Relaxed structures: I4/mmm ZrH2(101) on P63/mmc Nd(0001)

12 cells of ZrH2(101) on 10 of Nd(0001), with [11-1] along [5-4-10]; the film is strained by +1.5% and −2.5% in the plane and +0.3% along its normal. The learned potential PET-MAD placed the film on the substrate, for up to three pairs of terminations. DFT then relaxed up to 6 Å on each side of the interface, with the rest of the substrate held and the rest of the film rigid, and the same atoms of each slab alone.

The interface (96 H, 40 Nd and 48 Zr atoms), relaxed in r2SCAN+rVV10:
184
Lattice="-1.8454 9.5887 0 -11.0721 -6.3925 0 0 0 34.56" pbc="T T F"
Nd -11.06 -4.271 6.811
Nd -9.215 -1.075 6.811
Nd -5.524 -1.075 6.811
Nd -11.06 2.121 6.811
Nd -7.37 2.121 6.811
Nd -3.679 2.121 6.811
Nd -9.215 5.317 6.811
Nd -5.524 5.317 6.811
Nd -1.834 5.317 6.811
Nd -3.679 8.513 6.811
Nd -9.211 -3.207 9.629
Nd -11.057 -0.011 9.629
Nd -7.366 -0.011 9.629
Nd -3.675 -0.011 9.629
Nd -12.902 3.185 9.629
Nd -9.211 3.185 9.629
Nd -5.521 3.185 9.629
Nd -1.83 3.185 9.629
Nd -7.366 6.381 9.629
Nd -3.675 6.381 9.629
Nd -11.027 -4.25 12.626
Nd -7.288 -4.148 12.62
Nd -5.465 -0.978 12.64
Nd -10.991 2.191 12.558
Nd -1.799 5.35 12.646
Nd -3.64 8.518 12.558
Nd -9.195 -1.083 12.672
Nd -7.365 2.155 12.673
Nd -3.623 2.197 12.653
Nd -5.521 5.348 12.67
Nd -7.215 -2.03 15.521
Nd -9.344 1.013 15.541
Nd -1.639 1.04 15.503
Nd -10.858 4.189 15.526
Nd -1.777 7.514 15.514
Nd -11.126 -2.248 15.592
Nd -3.479 -1.916 15.557
Nd -5.458 1.248 15.571
Nd -7.291 4.299 15.641
Nd -3.702 4.324 15.651
H -1.589 4.46 17.647
H -6.205 -3.58 17.661
H -9.485 -2.692 17.672
H -6.78 -0.368 17.66
H -4.226 2.035 17.651
H -7.406 2.902 17.723
H -4.772 5.197 17.727
H -3.578 -1.268 17.829
H -9.949 0.53 17.82
H -1.039 1.249 17.796
H -10.701 3.737 17.832
H -2.15 7.632 17.838
Zr -10.225 -4.496 18.529
Zr -1.691 -0.623 18.547
Zr -11.347 1.863 18.54
Zr -2.332 2.635 18.527
Zr -7.541 -2.205 18.582
Zr -10.731 -1.303 18.578
Zr -4.882 0.134 18.556
Zr -8.051 1.034 18.57
Zr -5.507 3.385 18.555
Zr -8.791 4.226 18.552
Zr -2.893 5.803 18.565
Zr -6.155 6.501 18.572
H -3.042 0.792 19.248
H -8.324 -3.982 19.26
H -11.548 -3.113 19.261
H -5.659 -1.656 19.261
H -8.849 -0.765 19.272
H -12.099 0.053 19.274
H -6.205 1.579 19.276
H -9.467 2.409 19.27
H -12.744 3.233 19.251
H -3.659 4.012 19.285
H -6.913 4.739 19.289
H -4.282 7.152 19.274
H -10.297 -4.45 20.6
H -7.664 -2.067 20.631
H -10.89 -1.25 20.627
H -1.825 -0.475 20.618
H -5.041 0.31 20.618
H -8.266 1.132 20.625
H -11.503 1.949 20.617
H -2.437 2.728 20.602
H -5.66 3.515 20.63
H -8.901 4.33 20.622
H -3.042 5.922 20.623
H -6.277 6.704 20.622
Zr -11.026 -6.273 21.349
Zr -11.638 -3.071 21.346
Zr -3.175 0.907 21.347
Zr -8.414 -3.88 21.351
Zr -5.784 -1.498 21.357
Zr -9.01 -0.681 21.361
Zr -12.246 0.13 21.355
Zr -6.389 1.698 21.359
Zr -9.629 2.513 21.358
Zr -3.784 4.108 21.354
Zr -7.018 4.898 21.358
Zr -4.406 7.299 21.359
H -1.318 1.519 22.049
H -11.008 3.909 22.05
H -6.549 -3.294 22.052
H -9.777 -2.481 22.05
H -3.927 -0.892 22.055
H -7.148 -0.097 22.055
H -10.382 0.715 22.053
H -4.535 2.306 22.052
H -7.766 3.099 22.052
H -1.927 4.717 22.052
H -5.158 5.499 22.054
H -2.547 7.909 22.053
H -8.606 -3.711 23.419
H -5.992 -1.314 23.419
H -9.221 -0.515 23.419
H -0.148 0.284 23.419
H -3.377 1.083 23.419
H -6.607 1.883 23.419
H -9.836 2.682 23.419
H -0.763 3.481 23.419
H -3.993 4.28 23.419
H -7.222 5.079 23.419
H -1.378 6.677 23.419
H -4.608 7.476 23.419
Zr -6.733 -3.12 24.109
Zr -9.963 -2.321 24.109
Zr -4.119 -0.723 24.109
Zr -7.348 0.076 24.109
Zr -10.578 0.875 24.109
Zr -1.505 1.674 24.109
Zr -4.734 2.473 24.109
Zr -7.963 3.272 24.109
Zr -11.193 4.072 24.109
Zr -2.12 4.871 24.109
Zr -5.349 5.67 24.109
Zr -2.735 8.067 24.109
H -10.715 -4.123 24.873
H -4.872 -2.525 24.873
H -8.101 -1.726 24.873
H -11.33 -0.927 24.873
H -2.257 -0.128 24.873
H -5.487 0.671 24.873
H -8.716 1.47 24.873
H -11.945 2.269 24.873
H -2.872 3.068 24.873
H -6.102 3.867 24.873
H -9.331 4.666 24.873
H -3.487 6.264 24.873
H -9.548 -5.357 26.244
H -6.934 -2.96 26.244
H -10.163 -2.16 26.244
H -4.319 -0.562 26.244
H -7.549 0.237 26.244
H -10.778 1.036 26.244
H -1.705 1.835 26.244
H -4.934 2.634 26.244
H -8.164 3.433 26.244
H -2.32 5.031 26.244
H -5.55 5.83 26.244
H -2.935 8.227 26.244
Zr -10.918 -3.959 26.902
Zr -5.074 -2.361 26.902
Zr -8.304 -1.562 26.902
Zr -11.533 -0.763 26.902
Zr -2.46 0.036 26.902
Zr -5.69 0.835 26.902
Zr -8.919 1.634 26.902
Zr -12.148 2.433 26.902
Zr -3.075 3.232 26.902
Zr -6.305 4.031 26.902
Zr -9.534 4.83 26.902
Zr -3.69 6.429 26.902
H -9.008 -3.396 27.777
H -3.164 -1.798 27.777
H -6.394 -0.999 27.777
H -9.623 -0.2 27.777
H -0.55 0.599 27.777
H -3.78 1.398 27.777
H -7.009 2.197 27.777
H -10.238 2.996 27.777
H -1.165 3.795 27.777
H -4.395 4.594 27.777
H -7.624 5.393 27.777
H -1.78 6.991 27.777

The strained slab of I4/mmm ZrH2(101) alone (96 H and 48 Zr atoms), relaxed in r2SCAN+rVV10:
144
Lattice="-1.8454 9.5887 0 -11.0721 -6.3925 0 0 0 24" pbc="T T F"
H -9.072 -2.604 6.989
H -3.228 -1.006 6.989
H -6.458 -0.207 6.989
H -9.687 0.592 6.989
H -0.614 1.391 6.989
H -3.844 2.19 6.989
H -7.073 2.989 6.99
H -10.302 3.788 6.989
H -1.229 4.587 6.989
H -4.459 5.386 6.989
H -7.688 6.186 6.989
H -1.844 7.784 6.989
Zr -9.781 -4.447 7.866
Zr -7.167 -2.05 7.866
Zr -10.396 -1.251 7.866
Zr -1.323 -0.452 7.866
Zr -4.553 0.347 7.867
Zr -7.782 1.146 7.867
Zr -11.011 1.945 7.867
Zr -1.938 2.744 7.866
Zr -5.168 3.543 7.867
Zr -8.397 4.342 7.867
Zr -2.554 5.941 7.866
Zr -5.783 6.74 7.867
H -7.921 -3.847 8.502
H -11.151 -3.048 8.502
H -5.307 -1.45 8.502
H -8.537 -0.651 8.502
H -11.766 0.148 8.502
H -2.693 0.947 8.502
H -5.922 1.746 8.502
H -9.152 2.545 8.502
H -12.381 3.344 8.502
H -3.308 4.143 8.502
H -6.537 4.942 8.502
H -3.923 7.34 8.502
H -9.988 -4.274 9.872
H -7.374 -1.877 9.872
H -10.603 -1.078 9.872
H -1.53 -0.279 9.872
H -4.76 0.52 9.872
H -7.989 1.319 9.872
H -11.219 2.118 9.872
H -2.146 2.917 9.872
H -5.375 3.716 9.872
H -8.604 4.515 9.872
H -2.761 6.114 9.872
H -5.99 6.913 9.872
Zr -10.754 -6.066 10.616
Zr -8.14 -3.669 10.616
Zr -11.37 -2.87 10.616
Zr -5.526 -1.271 10.616
Zr -8.755 -0.473 10.616
Zr -11.985 0.326 10.616
Zr -2.912 1.126 10.616
Zr -6.141 1.925 10.616
Zr -9.37 2.724 10.616
Zr -3.527 4.322 10.616
Zr -6.756 5.121 10.616
Zr -4.142 7.518 10.616
H -6.279 -3.075 11.318
H -9.508 -2.276 11.318
H -3.665 -0.678 11.318
H -6.894 0.121 11.318
H -10.123 0.92 11.318
H -1.051 1.719 11.318
H -4.28 2.518 11.318
H -7.509 3.317 11.318
H -10.739 4.116 11.318
H -1.666 4.916 11.318
H -4.895 5.715 11.318
H -2.281 8.112 11.318
H -10.984 -5.896 12.674
H -8.37 -3.499 12.674
H -11.599 -2.7 12.674
H -5.756 -1.102 12.674
H -8.985 -0.303 12.674
H -12.214 0.496 12.674
H -3.142 1.295 12.674
H -6.371 2.095 12.674
H -9.6 2.893 12.674
H -3.757 4.492 12.674
H -6.986 5.291 12.674
H -4.372 7.688 12.674
Zr -6.497 -2.908 13.364
Zr -9.727 -2.109 13.364
Zr -3.883 -0.511 13.364
Zr -7.113 0.288 13.364
Zr -10.342 1.087 13.364
Zr -1.269 1.886 13.364
Zr -4.498 2.685 13.364
Zr -7.728 3.484 13.364
Zr -10.957 4.283 13.364
Zr -1.884 5.082 13.364
Zr -5.113 5.881 13.364
Zr -2.499 8.279 13.364
H -10.479 -3.911 14.128
H -4.636 -2.313 14.128
H -7.865 -1.514 14.128
H -11.095 -0.715 14.128
H -2.022 0.084 14.128
H -5.251 0.883 14.128
H -8.48 1.682 14.128
H -11.71 2.481 14.128
H -2.637 3.28 14.128
H -5.866 4.079 14.128
H -9.095 4.878 14.128
H -3.252 6.476 14.128
H -9.312 -5.145 15.499
H -6.698 -2.748 15.499
H -9.927 -1.949 15.499
H -4.084 -0.35 15.499
H -7.313 0.449 15.499
H -10.542 1.248 15.499
H -1.469 2.047 15.499
H -4.699 2.846 15.499
H -7.928 3.645 15.499
H -2.084 5.243 15.499
H -5.314 6.042 15.499
H -2.7 8.439 15.499
Zr -10.682 -3.747 16.157
Zr -4.839 -2.149 16.157
Zr -8.068 -1.35 16.157
Zr -11.297 -0.551 16.157
Zr -2.224 0.248 16.157
Zr -5.454 1.047 16.157
Zr -8.683 1.846 16.157
Zr -11.912 2.645 16.157
Zr -2.84 3.444 16.157
Zr -6.069 4.243 16.157
Zr -9.298 5.042 16.157
Zr -3.455 6.641 16.157
H -8.772 -3.184 17.032
H -2.929 -1.586 17.032
H -6.158 -0.787 17.032
H -9.387 0.012 17.032
H -0.314 0.811 17.032
H -3.544 1.61 17.032
H -6.773 2.409 17.032
H -10.002 3.208 17.032
H -0.929 4.007 17.032
H -4.159 4.806 17.032
H -7.388 5.605 17.032
H -1.545 7.203 17.032
